Relaxed structures: amorphous Zr76Hf15Al9 oxide

A learned potential made each cell by melting and quenching, and DFT then relaxed it at 0 K.

A cell of the glass, with its volume free (Al4Hf5O68Zr26), relaxed in r2SCAN+rVV10:
103
Lattice="10.6649 0 0 0 10.6649 0 0 0 10.6649" pbc="T T T"
O 4.45 1.694 0.022
O 1.715 2.968 0.242
O 7.374 1.733 0.271
Zr 2.732 4.848 0.327
O 4.403 5.988 0.376
Hf 5.409 7.725 0.681
Al 2.368 9.439 0.673
O 1.378 6.205 1
O 9.422 6.754 0.986
Hf 8.449 8.598 1.021
O 10.198 4.333 1.134
O 1.929 0.404 1.195
Al 2.952 1.91 1.151
O 6.541 9.426 1.422
O 9.109 10.41 1.434
O 3.967 9.026 1.454
O 10.2 1.9 1.551
O 6.294 3.936 1.636
Zr 8.202 4.981 1.619
O 3.604 3.62 1.674
O 0.79 8.837 1.693
O 6.884 6.791 2.08
Zr 8.141 1.39 2.193
Zr 0.29 0.063 2.439
O 3.844 1.334 2.676
Zr 0.207 6.816 2.672
Zr 5.167 10.309 2.716
O 8.519 3.287 2.943
Zr 0.123 3.488 2.928
O 6.313 1.335 3.033
O 9.04 8.188 3.073
O 1.463 1.984 3.232
Zr 4.986 3.171 3.159
O 1.387 5.12 3.336
O 9.411 5.453 3.386
Al 7.428 7.654 3.552
O 9.081 0.511 3.874
O 1.596 7.617 3.939
O 6.364 9.042 3.909
O 4.242 4.915 4.068
O 1.183 10.297 4.309
O 4.016 10.136 4.495
Zr 2.691 1.137 4.598
O 6.442 3.887 4.565
Zr 2.663 6.03 4.7
O 4.519 7.217 4.842
O 10.273 3.235 4.862
O 4.359 2.374 5.024
Zr 8.48 4.262 5.003
O 7.563 6.563 4.989
Hf 5.655 5.624 5.539
Zr 0.918 8.715 5.582
Zr 8.325 0.144 5.7
Zr 5.205 8.953 5.68
O 10.356 6.886 5.767
O 8.119 2.31 5.944
O 6.313 0.534 6.071
O 9.641 9.143 6.112
O 1.764 2.057 6.199
O 1.877 4.785 6.151
Al 8.666 7.577 6.205
O 7.215 8.819 6.296
Hf 6.007 2.483 6.37
O 2.337 7.394 6.442
Zr 10.443 2.645 6.804
O 7.091 4.527 6.751
O 9.628 4.674 6.789
O 9.893 0.763 6.935
O 4.446 4.656 6.87
O 5.564 7.044 7.171
O 1.531 9.863 7.241
Zr 0.635 5.902 7.341
Zr 2.854 3.361 7.417
O 4.177 1.857 7.482
O 4.428 9.544 7.462
O 8.257 6.993 7.846
O 0.476 7.834 8.19
O 8.318 9.955 8.197
Zr 2.716 8.521 8.324
O 1.022 3.379 8.356
Hf 6.716 8.473 8.392
Zr 10.339 9.89 8.368
O 6.404 2.307 8.518
Zr 8.244 4.95 8.462
O 9.08 2.904 8.553
Zr 4.555 5.891 8.657
O 2.441 6.036 8.785
Zr 4.559 0.537 8.956
Zr 7.967 1.094 9.145
O 6.254 5.056 9.226
O 10.267 5.466 9.174
O 6.287 10.315 9.337
O 3.888 3.959 9.39
O 4.764 7.904 9.384
O 10.081 0.884 9.611
O 2.989 10.225 9.629
O 9.735 8.815 10.083
Zr 0.231 7.138 10.193
O 7.161 7.751 10.236
O 1.995 8.18 10.177
Zr 10.432 2.953 10.271
Zr 5.892 3.338 10.383
O 8.11 4.198 10.436

A cell of the glass, with its volume free (Al2Hf5O65Zr26), relaxed in r2SCAN+rVV10:
98
Lattice="10.8134 0 0 0 10.8134 0 0 0 10.8134" pbc="T T T"
Zr 1.098 3.416 0.003
O 10.496 5.384 0.083
O 2.544 1.797 0.309
O 7.059 9.78 0.344
O 3.752 10.132 0.311
O 8.197 7.461 0.465
O 5.589 7.03 0.942
O 8.232 2.098 1.088
O 7.695 5.05 1.152
O 0.92 10.193 1.31
O 0.065 2.163 1.447
Zr 9.621 0.544 1.579
Zr 9.452 6.088 1.638
Zr 2.854 0.289 1.757
O 3.338 6.379 1.824
O 5.525 3.898 1.914
O 1.864 3.996 2.038
Zr 7.44 8.906 2.143
O 4.749 1.184 2.266
O 0.432 6.853 2.499
O 9.62 9.171 2.468
Zr 7.631 3.521 2.552
Zr 5.306 5.88 2.598
Zr 3.84 3.012 2.783
O 9.513 4.36 2.791
O 7.744 7.072 2.99
O 2.735 9.533 3.044
Zr 0.842 8.764 3.083
O 7.945 10.739 3.075
O 2.302 1.689 3.245
O 5.786 9.447 3.188
Zr 1.989 5.699 3.319
Zr 0.508 2.648 3.383
O 10.464 0.667 3.452
O 3.886 4.833 3.786
Zr 5.892 0.727 3.948
O 7.522 2.269 4.098
O 6.621 4.986 4.105
O 5.201 7.108 4.193
Al 9.421 10.17 4.237
O 2.459 7.462 4.36
O 4.858 2.597 4.498
Zr 4.147 8.889 4.452
O 1.352 4.203 4.579
Hf 7.126 7.027 4.934
O 0.087 9.133 4.868
O 4.398 10.757 4.939
O 10.179 2.883 5.104
O 8.482 8.706 5.113
O 0.482 6.461 5.437
Zr 5.154 4.323 5.585
O 9.05 0.298 5.709
O 8.736 6.099 5.766
Zr 8.477 2.243 5.998
O 6.486 0.841 6.138
O 6.265 8.581 6.116
Zr 10.804 4.628 6.159
O 3.505 5.27 6.32
Hf 10.036 7.788 6.392
Zr 2.322 6.995 6.486
O 3.781 8.414 6.462
O 6.902 3.539 6.606
O 6.156 6.032 6.667
Zr 7.635 9.999 6.693
O 9.324 3.751 7.249
O 4.603 3.318 7.485
O 1.34 5.18 7.638
Hf 7.944 5.236 7.557
O 0.904 7.94 7.605
Zr 5.274 7.755 7.763
O 9.073 9.021 7.759
Zr 5.883 1.828 7.858
O 9.783 6.211 7.919
O 8.089 1.485 7.992
O 3.41 6.768 8.343
Zr 3.298 4.612 8.376
O 6.639 9.693 8.501
O 4.276 0.761 8.688
O 7.266 6.999 8.79
O 1.527 0.1 9.027
O 2.229 2.959 8.972
Al 2.715 1.31 9.349
Zr 0.57 6.463 9.3
O 7.559 4.243 9.351
O 4.853 8.371 9.644
Hf 8.36 8.835 9.724
O 6.411 1.5 9.835
Hf 8.371 2.432 9.797
O 10.295 2.798 9.838
O 4.871 5.359 9.787
O 10.215 8.049 9.897
Zr 5.408 10.41 10.096
O 2.186 5.259 10.16
Zr 0.729 9.606 10.161
O 1.86 7.892 10.359
Zr 6.733 5.926 10.452
O 9.544 10.48 10.462
Zr 3.633 6.926 10.637

A cell of the glass, with its volume free (Al4Hf5O66Zr25), relaxed in r2SCAN+rVV10:
100
Lattice="10.6474 0 0 0 10.6474 0 0 0 10.6474" pbc="T T T"
O 4.212 5.339 0.003
O 0.289 4.633 0.218
O 2.036 10.442 0.193
O 9.752 10.565 0.342
Hf 9.655 6.257 0.356
O 5.773 8.151 0.445
O 0.27 8.292 0.896
O 1.391 2.443 0.993
O 7.004 2.466 0.962
O 8.29 5.052 1.185
Zr 5.148 3.588 1.347
O 2.301 6.425 1.298
Hf 4.327 6.847 1.369
Zr 5.484 10.039 1.53
O 8.459 7.578 1.591
O 7.517 10.387 1.578
O 3.949 0.906 1.843
Zr 8.796 3.21 1.821
O 5.792 5.544 1.901
Zr 1.925 0.77 2.024
Zr 1.593 4.387 1.962
Zr 9.257 9.425 2.017
Al 1.117 7.351 2.148
O 4.004 8.806 2.078
O 10.593 6.023 2.253
O 3.521 4.003 2.464
O 0.429 10.258 2.801
Zr 7.398 6.177 2.882
O 10.544 3.634 3.06
O 8.978 1.565 3.167
O 5.692 2.581 3.239
O 3.878 6.774 3.323
O 7.913 4.229 3.549
O 5.632 10.488 3.599
O 1.98 1.904 3.772
O 0.825 7.685 3.854
O 6.427 7.893 3.863
O 1.762 5.131 3.954
O 8.664 9.55 3.987
O 2.893 10.074 3.997
Zr 4.155 1.435 4.198
Hf 4.479 8.554 4.175
Zr 7.566 0.578 4.287
Zr 10.489 5.61 4.414
O 8.744 6.677 4.454
O 5.784 5.411 4.636
Zr 1.116 9.478 4.649
Zr 0.059 2.251 4.679
Zr 3.643 5.387 4.788
Zr 6.476 3.644 4.897
O 4.251 3.365 5.239
O 6.049 1.566 5.508
Zr 7.771 8.11 5.531
O 0.248 0.362 5.676
O 8.712 1.844 5.667
O 10.156 3.959 5.66
O 3.825 7.262 5.718
O 4.774 9.579 5.905
O 3.422 1.125 6.191
O 7.466 10.136 6.215
O 0.358 6.139 6.409
O 1.378 2.623 6.496
O 2.604 4.925 6.523
O 1.817 9.055 6.527
O 9.566 8.599 6.596
O 7.288 4.152 6.859
O 6.938 7.038 6.934
Al 0.863 4.426 7.021
Zr 3.423 3.032 7.129
Zr 5.532 0.39 7.154
Zr 1.598 0.49 7.354
Hf 8.752 2.884 7.37
Zr 3.863 8.443 7.439
Zr 9.052 10.356 7.627
Hf 0.454 7.673 7.703
O 4.862 4.589 7.789
Al 6.446 5.497 7.775
O 10.214 1.381 8.118
O 10.139 4.033 8.229
O 5.678 9.335 8.215
O 7.627 1.374 8.309
O 4.758 1.876 8.267
O 3.317 10.255 8.312
O 2.314 7.278 8.469
O 4.892 7.037 8.555
O 0.373 9.656 8.607
O 1.951 4.174 8.671
O 2.077 1.741 8.892
Zr 3.435 5.586 8.881
O 10.049 7.055 9.229
O 8.123 9.553 9.193
O 7.256 6.017 9.291
Zr 6.693 7.938 9.288
Zr 0.508 2.906 9.694
Zr 3.746 1.006 9.936
O 5.684 0.336 10.398
Zr 7.83 0.915 10.417
Al 0.513 9.674 10.374
O 9.29 2.43 10.579
O 4.092 2.811 10.565

A cell of the glass, with its volume free (Al2Hf5O65Zr26), relaxed in r2SCAN+rVV10:
98
Lattice="10.575 0 0 0 10.575 0 0 0 10.575" pbc="T T T"
O 2.191 3.425 0.243
Zr 6.435 4.546 0.156
Al 8.851 6.763 0.171
O 7.361 1.119 0.596
O 10.127 7.882 0.598
O 6.866 8.766 0.582
O 4.968 3.084 0.813
Zr 1.039 1.553 0.907
O 7.399 6.213 0.925
O 3.014 0.975 1.02
O 1.95 9.037 1.002
O 4.86 5.647 1.087
O 2.098 5.989 1.397
O 4.249 8.325 1.485
Hf 3.356 4.358 1.643
O 7.415 3.639 1.672
O 10.158 5.065 1.799
O 5.309 0.432 1.903
Zr 5.951 7.363 1.876
Hf 7.377 10.217 1.924
O 9.303 9.914 2.303
O 10.152 2.247 2.388
Zr 0.445 8.767 2.387
O 1.124 0.266 2.514
Zr 5.994 2.297 2.499
Zr 3.35 10.014 2.463
Zr 9.059 3.842 2.901
O 1.904 3.777 2.99
O 6.841 8.754 3.208
O 7.825 1.284 3.277
O 4.445 3.546 3.317
O 2.286 8.451 3.447
O 10.28 7.186 3.498
Zr 1.094 5.618 3.647
O 6.355 6.364 3.604
Zr 9.96 0.7 3.82
O 3.26 0.813 4.023
O 3.316 5.88 4.068
O 7.075 3.668 4.205
O 5.69 1.424 4.382
O 4.657 9.158 4.446
Zr 5.282 5.053 4.54
O 0.235 9.56 4.506
Zr 2.525 2.591 4.583
O 10.162 4.444 4.551
O 0.72 1.928 4.869
Al 7.265 2.056 4.912
Hf 3.213 7.813 5.135
Zr 6.675 8.225 5.188
O 8.957 1.713 5.434
O 1.265 6.801 5.431
O 8.429 9.476 5.362
Zr 10.024 7.98 5.476
Zr 4.647 0.321 5.666
O 5.04 6.92 5.69
O 8.266 6.921 5.7
O 1.804 4.062 6.065
O 3.642 2.075 6.302
O 2.951 9.744 6.326
Hf 10.325 3.05 6.509
O 5.478 4.558 6.488
O 6.726 1.72 6.619
O 6.226 9.801 6.571
Zr 8.252 0.191 6.937
O 8.453 4.253 7.062
O 3.051 7.231 7.146
O 1.086 1.755 7.341
O 10.281 9.768 7.335
Zr 1.536 5.888 7.403
O 10.243 6.979 7.432
O 6.631 7.473 7.539
Hf 6.593 3.385 7.734
Zr 8.346 6.184 7.728
Zr 4.811 6.295 7.697
Zr 1.728 10.437 7.704
O 9.142 1.847 7.884
Zr 2.757 2.977 7.933
O 3.343 4.923 8.179
O 0.715 4.133 8.273
O 4.81 2.752 8.707
O 6.447 5.3 8.797
O 8.145 10.21 8.9
O 2.791 1.121 9.011
Zr 6.416 8.803 9.141
O 1.556 8.927 9.06
O 8.393 7.73 9.292
Zr 10.09 9.029 9.345
O 5.289 10.393 9.265
O 4.648 7.571 9.408
O 1.542 6.334 9.477
O 7.342 3.076 9.562
O 9.304 5.427 9.697
Zr 8.788 1.648 9.857
Zr 4.501 1.322 10.196
O 10.439 0.251 10.305
Zr 0.541 4.776 10.42
O 10.263 2.846 10.493
Zr 2.806 7.599 10.555

A cell of the glass, with its volume free (Al4Hf5O66Zr25), relaxed in r2SCAN+rVV10:
100
Lattice="10.7934 0 0 0 10.7934 0 0 0 10.7934" pbc="T T T"
O 5.976 6.141 0.034
O 1.679 9.475 0.122
O 4.885 3.334 0.543
O 3.441 5.954 0.542
Zr 9.549 1.3 0.617
O 2.402 1.236 0.786
O 0.906 6.311 0.889
O 0.004 2.929 0.978
O 6.558 8.709 1.066
O 4.502 0.048 1.207
Zr 4.88 7.448 1.31
O 8.897 5.176 1.474
O 8.418 10.621 1.628
O 2.387 3.614 1.653
Zr 4.028 2.078 1.937
O 2.746 7.927 1.929
O 6.377 1.633 2.066
Zr 1.396 9.587 2.178
O 0.032 0.591 2.287
Zr 2.263 5.635 2.33
Zr 6.242 10.239 2.394
O 10.477 8.896 2.715
Zr 0.807 2.514 2.779
Al 9.421 4.456 2.909
O 5.038 8.681 3.033
O 0.418 4.724 3.093
O 4.285 6.162 3.064
Al 9.391 10.239 3.103
O 9.35 2.715 3.198
O 2.609 1.804 3.532
O 4.958 3.336 3.565
Al 6.138 2.056 3.791
O 7.752 9.561 3.752
O 5.063 0.618 3.936
O 1.664 7.035 3.888
O 2.521 9.907 3.854
Zr 3.484 8.004 4.169
O 9.114 5.298 4.404
O 2.595 4.703 4.494
O 9.5 0.18 4.758
Hf 4.68 5.015 4.781
Al 3.673 0.035 4.914
O 0.471 2.687 4.859
Zr 0.358 5.958 4.949
O 7.24 2.172 5.119
Zr 9.341 2.082 5.321
Zr 2.418 2.865 5.345
O 9.818 7.517 5.515
O 6.479 4.877 5.7
O 4.316 6.804 5.677
Zr 8.323 9.124 5.664
O 4.168 9.298 5.66
O 7.048 7.478 5.821
Hf 8.293 5.804 6.14
O 2.979 1.073 6.166
O 4.31 3.584 6.32
O 1.458 6.789 6.586
O 6.74 9.842 6.634
O 8.394 3.769 6.843
O 10.509 5.099 6.757
Hf 6.404 3.115 6.887
Zr 5.337 8.158 6.916
O 5.365 1.384 7.055
O 10.027 1.67 7.217
O 1.85 3.295 7.218
O 9.641 9.665 7.243
Zr 10.71 7.85 7.497
O 8.735 6.974 7.77
Zr 3.643 2.119 7.947
Zr 1.44 5.149 7.995
O 5.61 6.48 8.232
O 1.204 9.231 8.255
Zr 6.265 0.005 8.371
Zr 0.105 0.096 8.398
O 7.453 1.966 8.393
O 4.604 9.671 8.385
Zr 9.237 3.142 8.66
O 5.635 3.686 8.787
O 2.977 6.281 8.855
O 2.175 1.019 8.975
O 7.116 8.8 9.046
O 0.44 6.795 9.191
Zr 7.337 6.716 9.301
O 2.998 3.718 9.361
O 8.466 4.965 9.377
O 4.757 1.222 9.525
O 0.242 4.242 9.477
O 10.618 1.773 9.655
Hf 4.511 5.184 9.706
O 9.779 10.366 10.108
O 7.01 0.301 10.33
Zr 3.489 10.427 10.254
Zr 6.372 2.333 10.42
Zr 1.58 2.692 10.409
Zr 2.118 7.447 10.407
O 4.012 8.423 10.527
O 8.847 7.443 10.604
O 8.359 2.714 10.677
Zr 9.953 5.701 10.745
Hf 8.12 9.336 10.701

A cell of the glass, with its volume free (Al2Hf5O65Zr26), relaxed in r2SCAN+rVV10:
98
Lattice="10.6396 0 0 0 10.6396 0 0 0 10.6396" pbc="T T T"
Zr 4.088 9.284 0.049
O 8.107 6.953 0.224
O 5.44 7.327 0.235
Zr 7.546 0.249 0.328
O 3.755 2.123 0.725
O 9.461 3.248 0.838
O 0.217 8.448 0.781
Zr 8.305 4.945 0.981
O 2.253 5.454 1.192
Zr 2.304 3.488 1.446
O 6.539 4.056 1.503
O 10.115 5.935 1.489
O 2.716 9.974 1.542
Zr 0.751 10.349 1.674
O 9.302 0.809 1.793
Hf 5.501 2.468 1.801
O 7.672 9.196 1.794
Hf 9.239 7.814 1.861
O 4.881 9.14 1.957
O 6.741 0.963 2.167
O 1.26 1.721 2.347
Zr 5.875 7.419 2.356
O 7.711 6.485 2.647
Zr 9.928 2.687 2.689
O 4.764 5.901 2.784
Zr 1.184 6.025 2.776
O 3.805 3.196 2.917
O 0.921 3.992 2.978
O 10.033 9.449 3.088
O 1.936 7.915 3.275
O 8.697 4.146 3.418
Zr 8.137 10.469 3.417
Hf 3.499 9.271 3.459
O 10.123 7.037 3.716
O 4.155 0.554 3.942
O 1.668 10.369 3.982
Zr 2.429 1.615 4.068
Zr 4.545 4.666 4.341
O 5.148 8.247 4.254
O 7.979 8.523 4.35
O 9.035 1.669 4.354
O 2.577 5.538 4.374
O 5.968 2.752 4.457
Hf 8.347 6.399 4.621
O 6.573 5.184 4.829
Zr 0.555 8.651 4.756
O 6.797 0.17 4.988
Zr 7.739 3.438 5.161
O 3.596 2.922 5.401
O 0.935 2.191 5.476
Zr 5.054 1.246 5.748
O 2.591 8.539 5.811
Zr 6.517 8.933 5.814
O 9.125 5 5.915
O 9.987 9.972 5.934
O 0.474 7.105 6.071
O 4.436 5.699 6.249
Zr 2.343 6.335 6.205
O 7.23 7.036 6.233
Hf 9.944 1.338 6.275
O 2.938 0.841 6.374
Al 2.287 2.654 6.587
O 4.936 9.985 6.59
O 8.143 2.102 6.796
O 1.847 4.41 6.788
Al 6.127 5.758 6.755
O 7.059 4.306 7.185
Zr 3.108 9.666 7.475
O 7.54 9.281 7.583
O 5.343 2.097 7.714
Zr 9.167 5.251 7.999
Zr 9.571 9.307 8.023
O 10.301 0.652 8.088
O 10.314 3.428 8.147
O 2.292 2.415 8.312
O 9.04 7.284 8.348
O 2.429 6.36 8.404
O 1.03 8.852 8.41
O 6.013 6.438 8.456
Zr 7.131 2.75 8.597
O 4.185 8.362 8.617
Zr 1.685 4.404 8.806
O 3.503 0.122 9.312
O 0.143 5.679 9.297
Zr 4.015 2.069 9.367
Zr 7.126 8.01 9.434
O 3.76 4.324 9.524
O 8.009 4.438 9.543
Zr 4.238 6.383 9.479
O 8.394 1.533 9.603
Zr 10.385 1.99 9.733
Zr 1.018 7.459 9.815
O 8.72 9.482 9.883
O 6.115 9.742 10.142
O 6.027 1.999 10.327
O 0.673 0.482 10.532
O 1.234 3.235 10.451
O 2.84 7.657 10.617
